Relaxed surfaces of La7Mo7O30 (R-3)

Miller indices refer to the conventional cell with roughly a = 17.3 Å, c = 6.9 Å. A slab's termination, or an adsorbate's site, needn't be the most stable one. Unless it was free, the lattice is the bulk crystal's, which may come from another functional.

A (11-20) slab (14 La, 14 Mo and 60 O atoms, net moment 6 μB), relaxed in r2SCAN+U:
88
Lattice="6.8727 0 0 2.2909 9.8619 0 0 0 33.3284" pbc="T T F"
O 0.176 0.658 7.923
O 7.203 8.693 8.258
Mo 5.793 0.111 9.046
La 2.348 0.191 9.036
O 4.484 1.425 9.014
O 2.07 2.927 9.3
O 2.168 6.407 9.445
O 4.736 7.68 9.418
O 2.619 9.055 10.027
O 6.6 1.715 10.5
La 6.83 6.929 10.479
Mo 3.381 7.052 10.54
O 6.839 4.32 10.576
Mo 1.135 2.952 10.769
O 7.018 9.311 10.827
La 4.569 3.093 10.86
O 4.314 5.619 11.061
O 2.15 1.065 11.158
O 2.414 3.575 11.914
O 2.021 7.276 11.885
O 4.465 8.162 12.052
Mo 5.73 9.831 12.42
La 2.3 9.851 12.4
O 4.75 1.619 12.698
O 6.691 6.284 12.815
O 7.121 2.568 12.931
O 4.747 4.146 13.526
O 7.087 8.768 13.642
O 2.072 0.543 13.945
Mo 7.998 6.938 13.921
La 4.549 6.66 13.982
O 2.27 5.537 14.087
Mo 5.709 2.792 14.173
La 2.27 3.004 14.329
O 2.574 8.122 14.341
O 6.589 0.832 14.88
O 4.39 2.13 15.248
O 6.837 3.637 15.3
O 7.064 6.779 15.422
O 4.768 8.455 15.657
Mo 3.465 9.73 15.687
La 6.902 9.645 15.973
O 4.558 5.636 16.362
O 2.106 1.076 16.589
O 2.475 3.854 16.74
O 2.315 9.156 16.967
La 6.843 5.148 17.355
Mo 3.408 5.062 17.642
O 2.104 6.337 17.671
O 6.681 8.014 17.907
O 4.617 1.294 18.029
O 7.064 2.801 18.081
O 4.865 4.099 18.449
La 2.312 1.927 19
O 4.299 6.671 18.987
Mo 5.745 2.139 19.156
O 4.603 9.256 19.241
La 2.324 8.133 19.346
O 2.509 4.388 19.383
Mo 5.747 7.855 19.408
O 6.659 6.025 19.686
O 6.708 0.785 19.803
O 4.334 2.363 20.398
O 7.054 8.508 20.514
O 6.705 3.312 20.631
La 4.573 4.942 20.928
Mo 8.015 4.962 20.908
O 2.407 6.63 21.277
O 2.168 1.356 21.415
O 4.851 7.517 21.444
O 2.432 3.866 22.171
O 2.559 9.174 22.267
La 6.885 1.838 22.469
O 6.728 5.482 22.501
Mo 3.447 1.979 22.56
O 4.615 0.61 22.753
O 4.854 3.216 22.828
Mo 3.492 7.741 22.788
La 6.915 7.864 22.849
O 4.253 5.738 23.301
O 2.136 7.112 23.91
O 4.705 8.386 23.883
O 2.512 2.004 24.028
O 6.971 3.506 24.314
La 2.234 4.74 24.293
Mo 5.661 4.82 24.283
O 6.542 6.1 25.07
O 4.406 4.273 25.405

A (10-10) slab (21 La, 21 Mo and 90 O atoms, net moment 9 μB), relaxed in r2SCAN+U:
132
Lattice="6.8727 0 0 0 17.0814 0 0 0 34.1195" pbc="T T F"
O 2.126 6.873 7.958
O 0.295 9.636 8.013
O 4.692 8.036 8.511
O 2.484 11.382 8.582
La 6.852 7.07 9.127
O 4.185 5.408 9.202
Mo 3.365 6.94 9.224
Mo 1.233 10.373 9.299
La 4.668 10.331 9.354
O 2.554 9.046 9.69
O 6.769 11.504 9.934
O 1.926 6.653 10.514
O 0.029 8.892 10.517
O 6.673 5.202 10.66
O 4.339 12.608 10.906
O 4.383 7.269 11.082
O 2.353 4.061 11.321
O 1.983 10.974 11.355
O 4.39 10.084 11.627
Mo 1.161 5.196 11.937
La 4.577 4.998 11.952
La 2.251 8.527 12.178
Mo 5.685 8.506 12.197
Mo 3.415 11.903 12.199
La 6.853 11.998 12.367
O 0.129 6.935 12.698
O 2.242 13.191 12.713
O 4.456 15.559 12.793
O 2.541 0.926 12.88
O 2.53 6.031 13.003
O 0.197 4.24 13.109
O 0.14 9.8 13.232
O 4.581 2.8 13.341
O 0.131 16.712 13.425
O 4.686 11.893 13.508
O 4.332 8.223 13.788
O 6.622 14.095 13.793
O 2.513 10.503 13.895
La 2.229 15.464 13.928
Mo 5.676 15.589 14.06
Mo 3.407 1.678 14.178
La 6.827 1.97 14.184
O 4.742 5.663 14.279
O 4.884 0.52 14.575
O 1.989 8.009 14.729
O 2.147 2.821 14.836
Mo 3.437 6.764 14.942
La 0.015 6.553 15.101
Mo 1.106 10.085 15.098
O 0.155 11.585 15.215
La 4.544 10.167 15.309
O 4.293 15.103 15.331
O 2.494 0.28 15.452
O 2.098 13.768 15.643
O 6.668 8.963 15.682
O 2.292 5.623 15.764
O 6.725 15.804 15.93
O 6.684 4.156 15.964
O 4.332 2.485 16.247
O 4.383 7.354 16.321
O 4.561 12.477 16.363
O 6.714 1.573 16.519
O 2.253 10.241 16.479
La 6.858 13.549 16.889
Mo 3.434 13.772 16.906
Mo 1.145 0 17.06
La 4.582 0 17.06
Mo 5.73 3.309 17.214
La 2.306 3.533 17.23
O 0.038 6.84 17.64
O 2.45 15.509 17.6
O 4.603 4.604 17.757
O 4.78 9.728 17.798
O 4.832 14.596 17.873
O 2.439 1.277 18.189
O 2.48 12.926 18.156
O 2.496 8.118 18.438
O 6.871 11.458 18.355
O 0.193 3.313 18.477
O 6.67 16.801 18.668
O 4.871 1.978 18.788
La 4.62 6.914 18.811
O 2.136 5.496 18.904
Mo 1.184 6.996 19.022
La 2.276 10.529 19.019
Mo 5.727 10.317 19.178
O 0.144 14.26 19.283
O 0.302 9.073 19.39
O 4.279 16.562 19.544
O 4.421 11.419 19.84
La 2.336 15.111 19.935
Mo 5.756 15.404 19.942
Mo 3.488 1.493 20.059
La 0.062 1.618 20.191
O 6.651 6.579 20.224
O 2.542 2.986 20.327
O 4.832 8.859 20.332
O 4.478 5.188 20.612
O 2.16 0.369 20.694
O 4.583 14.282 20.778
O 2.151 7.281 20.888
O 2.094 12.842 21.011
O 6.634 11.05 21.117
O 6.622 16.155 21.24
O 4.707 1.523 21.327
O 0.049 3.89 21.407
O 2.161 10.147 21.421
La 2.31 5.083 21.752
Mo 5.749 5.178 21.921
La 0.039 8.554 21.942
Mo 3.478 8.576 21.923
Mo 1.13 11.885 22.183
La 4.586 12.083 22.167
O 4.773 6.998 22.493
O 0.308 6.107 22.765
O 6.811 13.02 22.798
O 4.78 9.812 23.038
O 4.824 4.473 23.213
O 2.491 11.879 23.459
O 2.262 8.189 23.603
O 0.365 10.429 23.605
O 2.394 5.577 24.186
O 6.609 8.035 24.429
Mo 1.058 6.709 24.821
La 4.495 6.75 24.766
Mo 5.798 10.141 24.896
O 4.979 11.673 24.917
La 2.311 10.011 24.993
O 6.679 5.7 25.538
O 4.472 9.045 25.608
O 1.996 7.445 26.106
O 0.165 10.208 26.161
